Relaxed structures from a DFT study of atomic N adsorbed on Mo(321) precovered with 9.0 C per nm²

They can include metastable forms and reference structures, such as a clean host or a free molecule. Learned potentials proposed many of the starting structures, and made any amorphous part.

A slab (C10Mo66N), relaxed in rev-vdW-DF2 with the first 30 atoms held:
77
Lattice="9.9571 0 0 -1.9914 11.1768 0 0 0 22.5" pbc="T T F"
Mo 0 0 6
Mo 7.966 1.863 6
Mo 5.974 3.726 6
Mo 3.983 5.588 6
Mo 1.991 7.451 6
Mo 0 9.314 6
Mo 2.987 0.532 6.841
Mo 0.996 2.395 6.841
Mo 8.961 4.258 6.841
Mo 6.97 6.121 6.841
Mo 4.978 7.983 6.841
Mo 2.987 9.846 6.841
Mo 5.974 1.065 7.683
Mo 3.983 2.927 7.683
Mo 1.991 4.79 7.683
Mo 0 6.653 7.683
Mo 7.966 8.516 7.683
Mo 5.974 10.379 7.683
Mo 8.961 1.597 8.525
Mo 6.97 3.46 8.525
Mo 4.978 5.322 8.525
Mo 2.987 7.185 8.525
Mo 0.996 9.048 8.525
Mo -0.996 10.911 8.525
Mo 3.983 0.266 9.366
Mo 1.991 2.129 9.366
Mo 0 3.992 9.366
Mo 7.966 5.854 9.366
Mo 5.974 7.717 9.366
Mo 3.983 9.58 9.366
Mo 6.92 0.794 10.136
Mo 6.925 10.088 10.058
Mo 2.993 4.507 10.211
Mo 0.988 6.376 10.25
Mo -0.992 8.201 10.15
Mo 4.979 2.658 10.264
Mo 0.059 1.345 11.04
Mo 4.024 6.888 11.004
Mo 0.053 10.632 10.963
Mo 8.033 3.208 11.059
Mo 6.039 5.031 11.094
Mo 2.04 8.796 11.075
Mo 4.941 0.006 12.02
Mo 2.988 1.802 11.97
Mo 1.076 3.683 12.001
Mo -0.905 5.558 12.048
Mo 6.994 7.394 11.963
Mo 4.914 9.254 11.974
Mo 8.021 0.413 12.445
Mo 7.899 9.845 12.396
Mo 2.042 6.223 12.73
Mo -0.043 8.219 12.74
Mo 6.268 2.291 12.793
Mo 4.029 4.197 12.814
C 0.891 1.594 13.072
Mo 4.666 6.936 13.495
Mo 8.96 2.945 13.626
C 2.227 4.372 13.724
Mo 6.716 4.915 13.686
Mo 0.269 10.903 13.662
Mo 2.444 8.838 13.803
C 4.44 8.873 14.199
C 2.317 10.853 14.221
C 5.347 3.503 14.259
C 8.679 4.921 14.277
C 6.568 6.91 14.253
C 0.977 7.226 14.317
C 7.763 1.437 14.36
Mo 8.61 7.063 14.445
Mo 6.522 8.972 14.365
C -1.311 9.511 14.368
Mo 4.432 10.966 14.391
Mo 9.67 0.389 14.542
Mo 4.221 1.777 14.571
Mo 1.695 2.601 14.67
Mo 0.636 5.147 14.695
N 3.03 2.148 15.94

A slab (C10Mo66N), relaxed in rev-vdW-DF2 with the first 30 atoms held:
77
Lattice="9.9571 0 0 -1.9914 11.1768 0 0 0 22.5" pbc="T T F"
Mo 0 0 6
Mo 7.966 1.863 6
Mo 5.974 3.726 6
Mo 3.983 5.588 6
Mo 1.991 7.451 6
Mo 0 9.314 6
Mo 2.987 0.532 6.841
Mo 0.996 2.395 6.841
Mo 8.961 4.258 6.841
Mo 6.97 6.121 6.841
Mo 4.978 7.983 6.841
Mo 2.987 9.846 6.841
Mo 5.974 1.065 7.683
Mo 3.983 2.927 7.683
Mo 1.991 4.79 7.683
Mo 0 6.653 7.683
Mo 7.966 8.516 7.683
Mo 5.974 10.379 7.683
Mo 8.961 1.597 8.525
Mo 6.97 3.46 8.525
Mo 4.978 5.322 8.525
Mo 2.987 7.185 8.525
Mo 0.996 9.048 8.525
Mo -0.996 10.911 8.525
Mo 3.983 0.266 9.366
Mo 1.991 2.129 9.366
Mo 0 3.992 9.366
Mo 7.966 5.854 9.366
Mo 5.974 7.717 9.366
Mo 3.983 9.58 9.366
Mo 6.92 0.794 10.136
Mo -0.992 8.201 10.15
Mo 6.925 10.088 10.058
Mo 2.992 4.507 10.211
Mo 0.988 6.377 10.25
Mo 4.979 2.658 10.264
Mo 0.06 1.345 11.041
Mo 4.025 6.888 11.004
Mo 0.053 10.632 10.962
Mo 8.033 3.208 11.059
Mo 6.039 5.031 11.094
Mo 2.041 8.796 11.074
Mo 4.94 0.007 12.021
Mo 2.988 1.804 11.97
Mo 1.075 3.683 12.001
Mo -0.905 5.557 12.048
Mo 6.994 7.393 11.964
Mo 4.913 9.254 11.974
Mo 8.02 0.414 12.445
Mo 7.898 9.846 12.395
Mo 2.041 6.224 12.729
Mo -0.043 8.22 12.739
Mo 6.268 2.291 12.794
Mo 4.029 4.199 12.814
C 0.894 1.596 13.074
Mo 4.666 6.937 13.495
Mo 8.96 2.944 13.626
C 2.227 4.374 13.723
Mo 6.716 4.915 13.687
Mo 0.268 10.906 13.662
Mo 2.444 8.84 13.803
C 4.439 8.874 14.2
C 2.315 10.854 14.222
C 5.347 3.504 14.259
C 8.679 4.921 14.277
C 6.569 6.912 14.252
C 0.977 7.226 14.317
C 7.762 1.437 14.36
Mo 8.61 7.066 14.444
Mo 6.522 8.973 14.364
C -1.311 9.508 14.368
Mo 4.431 10.968 14.39
Mo 9.67 0.389 14.54
Mo 4.22 1.777 14.572
Mo 1.696 2.604 14.671
Mo 0.635 5.148 14.695
N 3.031 2.15 15.941

A slab (C10Mo66N), relaxed in rev-vdW-DF2 with the first 30 atoms held:
77
Lattice="9.9571 0 0 -1.9914 11.1768 0 0 0 22.5" pbc="T T F"
Mo 0 0 6
Mo 7.966 1.863 6
Mo 5.974 3.726 6
Mo 3.983 5.588 6
Mo 1.991 7.451 6
Mo 0 9.314 6
Mo 2.987 0.532 6.841
Mo 0.996 2.395 6.841
Mo 8.961 4.258 6.841
Mo 6.97 6.121 6.841
Mo 4.978 7.983 6.841
Mo 2.987 9.846 6.841
Mo 5.974 1.065 7.683
Mo 3.983 2.927 7.683
Mo 1.991 4.79 7.683
Mo 0 6.653 7.683
Mo 7.966 8.516 7.683
Mo 5.974 10.379 7.683
Mo 8.961 1.597 8.525
Mo 6.97 3.46 8.525
Mo 4.978 5.322 8.525
Mo 2.987 7.185 8.525
Mo 0.996 9.048 8.525
Mo -0.996 10.911 8.525
Mo 3.983 0.266 9.366
Mo 1.991 2.129 9.366
Mo 0 3.992 9.366
Mo 7.966 5.854 9.366
Mo 5.974 7.717 9.366
Mo 3.983 9.58 9.366
Mo -1.012 8.21 10.142
Mo 6.906 10.119 10.097
Mo 6.954 0.774 10.173
Mo 4.985 2.659 10.237
Mo 3.001 4.514 10.203
Mo 0.981 6.379 10.234
Mo 0.043 10.62 10.91
Mo 4.03 6.896 11.008
Mo 0.041 1.335 11.074
Mo 8.036 3.198 11.067
Mo 6.037 5.041 11.088
Mo 2.031 8.789 11.054
Mo 2.989 1.817 11.926
Mo 1.086 3.697 12.012
Mo -0.928 5.557 12.041
Mo 6.988 7.399 11.967
Mo 4.926 9.286 11.993
Mo 2.968 11.16 11.998
Mo 7.876 9.869 12.411
Mo 6.175 2.299 12.637
Mo 7.987 0.495 12.737
Mo 2.022 6.217 12.693
Mo -0.089 8.187 12.695
Mo 4.039 4.184 12.847
C 0.987 1.668 13.042
Mo 9.049 2.963 13.537
Mo 4.685 6.9 13.49
Mo 0.343 10.886 13.494
Mo 6.718 4.875 13.684
C 2.255 4.433 13.759
Mo 2.396 8.755 13.757
C 6.574 6.922 14.237
C 4.392 8.791 14.199
C 2.219 10.768 14.206
C 5.437 3.408 14.276
C 8.69 4.914 14.257
C 0.948 7.204 14.288
C -1.28 9.454 14.34
Mo 6.502 9.065 14.402
Mo 8.576 7.064 14.452
Mo 4.26 10.79 14.465
Mo 0.093 0.371 14.595
Mo 4.279 1.73 14.571
Mo 1.82 2.633 14.67
Mo 0.641 5.167 14.716
C 8.148 0.009 14.953
N 3.121 2.154 15.96

A slab (C10Mo66), relaxed in rev-vdW-DF2 with the first 30 atoms held:
76
Lattice="9.9571 0 0 -1.9914 11.1768 0 0 0 22.5" pbc="T T F"
Mo 0 0 6
Mo 7.966 1.863 6
Mo 5.974 3.726 6
Mo 3.983 5.588 6
Mo 1.991 7.451 6
Mo 0 9.314 6
Mo 2.987 0.532 6.841
Mo 0.996 2.395 6.841
Mo 8.961 4.258 6.841
Mo 6.97 6.121 6.841
Mo 4.978 7.983 6.841
Mo 2.987 9.846 6.841
Mo 5.974 1.065 7.683
Mo 3.983 2.927 7.683
Mo 1.991 4.79 7.683
Mo 0 6.653 7.683
Mo 7.966 8.516 7.683
Mo 5.974 10.379 7.683
Mo 8.961 1.597 8.525
Mo 6.97 3.46 8.525
Mo 4.978 5.322 8.525
Mo 2.987 7.185 8.525
Mo 0.996 9.048 8.525
Mo -0.996 10.911 8.525
Mo 3.983 0.266 9.366
Mo 1.991 2.129 9.366
Mo 0 3.992 9.366
Mo 7.966 5.854 9.366
Mo 5.974 7.717 9.366
Mo 3.983 9.58 9.366
Mo 6.923 0.797 10.149
Mo 6.923 10.085 10.061
Mo 2.994 4.507 10.206
Mo 0.987 6.374 10.248
Mo -0.993 8.202 10.151
Mo 4.985 2.661 10.264
Mo 0.061 1.342 11.036
Mo 4.034 6.89 11.008
Mo 0.054 10.628 10.968
Mo 8.039 3.212 11.069
Mo 6.044 5.03 11.1
Mo 2.043 8.796 11.081
Mo 2.998 1.796 11.945
Mo 1.077 3.689 11.982
Mo 6.996 7.39 11.972
Mo 4.916 9.256 11.984
Mo 2.96 11.171 12.014
Mo -0.896 5.553 12.055
Mo 7.907 9.85 12.401
Mo 8.023 0.413 12.455
Mo 2.054 6.24 12.723
Mo -0.05 8.199 12.731
Mo 6.279 2.298 12.845
Mo 4.032 4.222 12.804
C 0.893 1.54 13.044
Mo 4.676 6.939 13.508
Mo 8.994 2.934 13.64
C 2.222 4.402 13.722
Mo 6.721 4.903 13.711
Mo 0.279 10.861 13.703
Mo 2.45 8.832 13.804
C 4.445 8.879 14.204
Mo 4.187 1.768 14.336
C 5.316 3.546 14.302
C 8.696 4.91 14.296
C 6.574 6.91 14.265
C 0.983 7.212 14.321
C 2.305 10.855 14.256
C 7.783 1.427 14.382
Mo 6.527 8.976 14.372
C -1.305 9.489 14.379
Mo 4.432 10.97 14.402
Mo 1.765 2.573 14.508
Mo 8.608 7.053 14.452
Mo 9.677 0.375 14.569
Mo 0.652 5.18 14.712
